Relaxed structures: P-3m1 SnSe2(0001) on Pa-3 MgTe2(110)

11 cells of SnSe2(0001) on 2 of MgTe2(110), with [5-4-10] along [1-10]; the film is strained by +3.4% and −3.1% in the plane and +0.2% along its normal. The learned potential PET-MAD placed the film on the substrate, for up to three pairs of terminations. DFT then relaxed up to 6 Å on each side of the interface, with the rest of the substrate held and the rest of the film rigid, and the same atoms of each slab alone.

The interface (36 Mg, 88 Se, 44 Sn and 72 Te atoms), relaxed in r2SCAN+rVV10:
240
Lattice="0 9.9604 0 -14.0862 0 0 0 0 60.48" pbc="T T F"
Te -9.406 4.923 7.126
Te -2.363 4.923 7.126
Te -9.72 8.888 8.2
Te -2.677 8.888 8.2
Te -11.491 1.087 8.28
Te -4.448 1.087 8.28
Mg -7.063 5.008 8.672
Mg -0.02 5.008 8.672
Mg -7.147 0.112 8.759
Mg -0.104 0.112 8.759
Te -11.231 5.048 9.229
Te -4.188 5.048 9.229
Te -7.917 2.602 9.761
Te -0.874 2.602 9.761
Mg -10.512 7.519 10.7
Mg -3.469 7.519 10.7
Mg -10.708 2.477 10.75
Mg -3.665 2.477 10.75
Te -13.211 8.564 10.88
Te -6.168 8.564 10.88
Te -7.852 6.386 10.959
Te -0.809 6.386 10.959
Te -13.312 2.488 12.013
Te -6.269 2.488 12.013
Te -9.789 0.016 12.158
Te -2.746 0.016 12.158
Mg -7.043 0 13.307
Mg 0 0 13.307
Te -9.767 3.852 13.307
Te -2.724 3.852 13.307
Mg -7.043 4.98 13.307
Mg 0 4.98 13.307
Te -11.362 6.108 13.307
Te -4.319 6.108 13.307
Te -11.362 0 14.435
Te -4.319 0 14.435
Te -7.841 7.47 14.67
Te -0.798 7.47 14.67
Te -7.841 1.362 15.798
Te -0.798 1.362 15.798
Mg -10.565 2.49 15.798
Mg -3.522 2.49 15.798
Te -13.289 3.618 15.798
Te -6.246 3.618 15.798
Mg -10.565 7.47 15.798
Mg -3.522 7.47 15.798
Te -13.289 7.47 16.925
Te -6.246 7.47 16.925
Te -9.767 4.98 17.16
Te -2.724 4.98 17.16
Mg -7.043 0 18.288
Mg 0 0 18.288
Te -11.362 1.128 18.288
Te -4.319 1.128 18.288
Mg -7.043 4.98 18.288
Mg 0 4.98 18.288
Te -9.767 8.832 18.288
Te -2.724 8.832 18.288
Te -11.362 4.98 19.416
Te -4.319 4.98 19.416
Te -7.841 2.49 19.65
Te -0.798 2.49 19.65
Mg -10.565 2.49 20.778
Mg -3.522 2.49 20.778
Te -7.841 6.342 20.778
Te -0.798 6.342 20.778
Mg -10.565 7.47 20.778
Mg -3.522 7.47 20.778
Te -13.289 8.598 20.778
Te -6.246 8.598 20.778
Te -13.289 2.49 21.906
Te -6.246 2.49 21.906
Te -9.767 0 22.14
Te -2.724 0 22.14
Mg -7.043 0 23.268
Mg 0 0 23.268
Te -9.767 3.852 23.268
Te -2.724 3.852 23.268
Mg -7.043 4.98 23.268
Mg 0 4.98 23.268
Te -11.362 6.108 23.268
Te -4.319 6.108 23.268
Te -4.298 0 24.414
Te -11.353 9.95 24.405
Te -7.785 7.491 24.63
Te -0.792 7.475 24.605
Te -6.229 3.571 25.606
Te -0.854 1.375 25.726
Te -13.277 3.57 25.674
Te -7.853 1.35 25.843
Mg -10.574 2.419 25.841
Mg -3.537 2.495 25.796
Mg -10.456 7.482 25.788
Mg -3.421 7.502 25.845
Te -13.245 7.383 26.849
Te -6.202 7.511 26.91
Te -9.791 4.919 27.108
Te -2.788 4.94 27.282
Mg -7.075 5.02 27.871
Mg -14.078 4.96 27.992
Mg -14.081 9.844 27.952
Mg -7.075 9.923 28.242
Te -11.472 1.081 28.345
Te -4.379 1.129 28.289
Te -9.775 8.848 28.292
Te -2.71 8.845 28.37
Te -4.718 4.429 29.311
Te -11.56 5.062 29.314
Se -8.768 6.082 31.522
Se -7.46 9.78 31.476
Se -10.052 2.518 31.588
Se -6.225 3.391 31.621
Se -4.893 7.081 31.561
Se -11.424 8.806 31.618
Se -3.551 0.729 31.663
Se -13.938 1.625 31.697
Se -2.262 4.296 31.727
Se -1.024 7.927 31.694
Se -12.748 5.187 31.853
Sn -6.641 5.576 33.136
Sn -9.217 8.229 33.051
Sn -11.771 1 33.171
Sn -7.979 1.891 33.185
Sn -4.059 2.817 33.24
Sn -10.468 4.604 33.242
Sn -2.772 6.454 33.222
Sn -5.332 9.159 33.157
Sn -1.508 0.093 33.288
Sn -13.055 7.378 33.374
Sn -0.288 3.675 33.461
Se -9.611 0.358 34.699
Se -5.819 1.308 34.724
Se -4.532 4.974 34.739
Se -7.11 7.696 34.675
Se -12.129 3.073 34.842
Se -8.315 4.055 34.75
Se -10.825 6.768 34.771
Se -3.231 8.547 34.808
Se -2.005 2.195 34.918
Se -0.707 5.888 34.922
Se -13.459 9.532 34.863
Se -3.649 0.725 37.856
Se -13.893 1.63 37.856
Se -10.052 2.536 37.856
Se -6.21 3.441 37.856
Se -2.369 4.347 37.856
Se -12.613 5.252 37.856
Se -8.771 6.158 37.856
Se -4.93 7.063 37.856
Se -1.088 7.969 37.856
Se -11.332 8.874 37.856
Se -7.491 9.78 37.856
Sn -1.519 0.115 39.432
Sn -11.764 1.02 39.432
Sn -7.922 1.926 39.432
Sn -4.08 2.831 39.432
Sn -0.238 3.737 39.432
Sn -10.483 4.643 39.432
Sn -6.641 5.548 39.432
Sn -2.8 6.453 39.432
Sn -13.044 7.359 39.432
Sn -9.202 8.264 39.432
Sn -5.361 9.17 39.432
Se -9.632 0.414 41.007
Se -5.79 1.319 41.007
Se -1.948 2.225 41.007
Se -12.193 3.13 41.007
Se -8.351 4.036 41.007
Se -4.509 4.941 41.007
Se -0.668 5.847 41.007
Se -10.912 6.752 41.007
Se -7.07 7.658 41.007
Se -3.229 8.563 41.007
Se -13.473 9.469 41.007
Se -3.649 0.725 44.088
Se -13.893 1.63 44.088
Se -10.052 2.536 44.088
Se -6.21 3.441 44.088
Se -2.369 4.347 44.088
Se -12.613 5.252 44.088
Se -8.771 6.158 44.088
Se -4.93 7.063 44.088
Se -1.088 7.969 44.088
Se -11.332 8.874 44.088
Se -7.491 9.78 44.088
Sn -1.519 0.115 45.664
Sn -11.764 1.02 45.664
Sn -7.922 1.926 45.664
Sn -4.08 2.831 45.664
Sn -0.238 3.737 45.664
Sn -10.483 4.643 45.664
Sn -6.641 5.548 45.664
Sn -2.8 6.453 45.664
Sn -13.044 7.359 45.664
Sn -9.202 8.264 45.664
Sn -5.361 9.17 45.664
Se -9.632 0.414 47.239
Se -5.79 1.319 47.239
Se -1.948 2.225 47.239
Se -12.193 3.13 47.239
Se -8.351 4.036 47.239
Se -4.509 4.941 47.239
Se -0.668 5.847 47.239
Se -10.912 6.752 47.239
Se -7.07 7.658 47.239
Se -3.229 8.563 47.239
Se -13.473 9.469 47.239
Se -3.66 0.728 50.266
Se -13.904 1.633 50.266
Se -10.063 2.539 50.266
Se -6.221 3.445 50.266
Se -2.379 4.35 50.266
Se -12.624 5.255 50.266
Se -8.782 6.161 50.266
Se -4.941 7.066 50.266
Se -1.099 7.972 50.266
Se -11.343 8.877 50.266
Se -7.502 9.783 50.266
Sn -1.534 0.119 51.839
Sn -11.779 1.024 51.839
Sn -7.937 1.93 51.839
Sn -4.095 2.835 51.839
Sn -0.254 3.741 51.839
Sn -10.498 4.646 51.839
Sn -6.656 5.552 51.839
Sn -2.815 6.457 51.839
Sn -13.059 7.363 51.839
Sn -9.218 8.268 51.839
Sn -5.376 9.174 51.839
Se -9.648 0.417 53.407
Se -5.806 1.323 53.407
Se -1.964 2.228 53.407
Se -12.209 3.134 53.407
Se -8.367 4.039 53.407
Se -4.526 4.945 53.407
Se -0.684 5.85 53.407
Se -10.928 6.756 53.407
Se -7.087 7.661 53.407
Se -3.245 8.567 53.407
Se -13.49 9.472 53.407

The strained slab of P-3m1 SnSe2(0001) alone (88 Se and 44 Sn atoms), relaxed in r2SCAN+rVV10:
132
Lattice="0 9.9604 0 -14.0862 0 0 0 0 35.84" pbc="T T F"
Se -3.639 0.736 7.063
Se -13.882 1.641 7.062
Se -10.041 2.548 7.063
Se -6.2 3.454 7.064
Se -2.357 4.359 7.064
Se -12.603 5.265 7.061
Se -8.762 6.169 7.061
Se -4.921 7.074 7.062
Se -1.078 7.979 7.061
Se -11.322 8.885 7.062
Se -7.48 9.79 7.063
Sn -1.508 0.129 8.63
Sn -11.751 1.034 8.63
Sn -7.91 1.94 8.63
Sn -4.069 2.846 8.63
Sn -0.225 3.751 8.63
Sn -10.472 4.657 8.63
Sn -6.632 5.563 8.63
Sn -2.789 6.469 8.63
Sn -13.033 7.374 8.63
Sn -9.191 8.278 8.63
Sn -5.349 9.183 8.63
Se -9.624 0.425 10.204
Se -5.783 1.331 10.203
Se -1.943 2.237 10.203
Se -12.186 3.142 10.203
Se -8.347 4.047 10.204
Se -4.505 4.953 10.203
Se -0.663 5.859 10.201
Se -10.908 6.764 10.203
Se -7.065 7.671 10.205
Se -3.223 8.576 10.205
Se -13.468 9.481 10.204
Se -3.655 0.739 13.228
Se -13.9 1.644 13.228
Se -10.058 2.55 13.228
Se -6.217 3.455 13.228
Se -2.375 4.361 13.228
Se -12.619 5.266 13.228
Se -8.778 6.172 13.228
Se -4.936 7.077 13.228
Se -1.094 7.983 13.228
Se -11.339 8.888 13.228
Se -7.497 9.794 13.228
Sn -1.525 0.129 14.804
Sn -11.77 1.034 14.804
Sn -7.928 1.94 14.804
Sn -4.086 2.845 14.804
Sn -0.245 3.751 14.804
Sn -10.489 4.656 14.804
Sn -6.648 5.562 14.804
Sn -2.806 6.467 14.804
Sn -13.05 7.373 14.804
Sn -9.209 8.278 14.804
Sn -5.367 9.184 14.804
Se -9.638 0.428 16.38
Se -5.796 1.333 16.38
Se -1.954 2.239 16.38
Se -12.199 3.144 16.38
Se -8.357 4.05 16.38
Se -4.516 4.955 16.38
Se -0.674 5.861 16.38
Se -10.918 6.766 16.38
Se -7.077 7.672 16.38
Se -3.235 8.577 16.38
Se -13.48 9.483 16.38
Se -3.655 0.739 19.46
Se -13.9 1.644 19.46
Se -10.058 2.55 19.46
Se -6.217 3.455 19.46
Se -2.375 4.361 19.46
Se -12.619 5.266 19.46
Se -8.778 6.172 19.46
Se -4.936 7.077 19.46
Se -1.094 7.983 19.46
Se -11.339 8.888 19.46
Se -7.497 9.794 19.46
Sn -1.525 0.129 21.037
Sn -11.77 1.034 21.037
Sn -7.928 1.94 21.037
Sn -4.086 2.845 21.037
Sn -0.245 3.751 21.037
Sn -10.489 4.656 21.037
Sn -6.648 5.562 21.037
Sn -2.806 6.467 21.037
Sn -13.05 7.373 21.037
Sn -9.209 8.278 21.037
Sn -5.367 9.184 21.037
Se -9.638 0.428 22.612
Se -5.796 1.333 22.612
Se -1.954 2.239 22.612
Se -12.199 3.144 22.612
Se -8.357 4.05 22.612
Se -4.516 4.955 22.612
Se -0.674 5.861 22.612
Se -10.918 6.766 22.612
Se -7.077 7.672 22.612
Se -3.235 8.577 22.612
Se -13.48 9.483 22.612
Se -3.666 0.742 25.638
Se -13.911 1.647 25.638
Se -10.069 2.553 25.638
Se -6.227 3.458 25.638
Se -2.386 4.364 25.638
Se -12.63 5.269 25.638
Se -8.789 6.175 25.638
Se -4.947 7.08 25.638
Se -1.105 7.986 25.638
Se -11.35 8.892 25.638
Se -7.508 9.797 25.638
Sn -1.541 0.133 27.211
Sn -11.785 1.038 27.211
Sn -7.943 1.944 27.211
Sn -4.102 2.849 27.211
Sn -0.26 3.755 27.211
Sn -10.504 4.66 27.211
Sn -6.663 5.566 27.211
Sn -2.821 6.471 27.211
Sn -13.066 7.377 27.211
Sn -9.224 8.282 27.211
Sn -5.382 9.188 27.211
Se -9.654 0.431 28.779
Se -5.812 1.337 28.779
Se -1.971 2.242 28.779
Se -12.215 3.148 28.779
Se -8.374 4.053 28.779
Se -4.532 4.959 28.779
Se -0.69 5.864 28.779
Se -10.935 6.77 28.779
Se -7.093 7.675 28.779
Se -3.251 8.581 28.779
Se -13.496 9.486 28.779
